Relaxed crystal structures

Sr6YGa(BO3)6 (R-3), relaxed in r2SCANh:
{"group": "R-3", "cell": {"a": 12.175, "c": 9.115}, "sites": [["Sr", "18f", 0.0422, 0.4714, 0.305], ["Y", "3a", 0, 0, 0], ["Ga", "3b", 0, 0, 0.5], ["B", "18f", 0.0568, 0.1918, 0.242], ["O", "18f", 0.0069, 0.2628, 0.1918], ["O", "18f", 0.0327, 0.8716, 0.151], ["O", "18f", 0.0431, 0.1559, 0.3878]]}
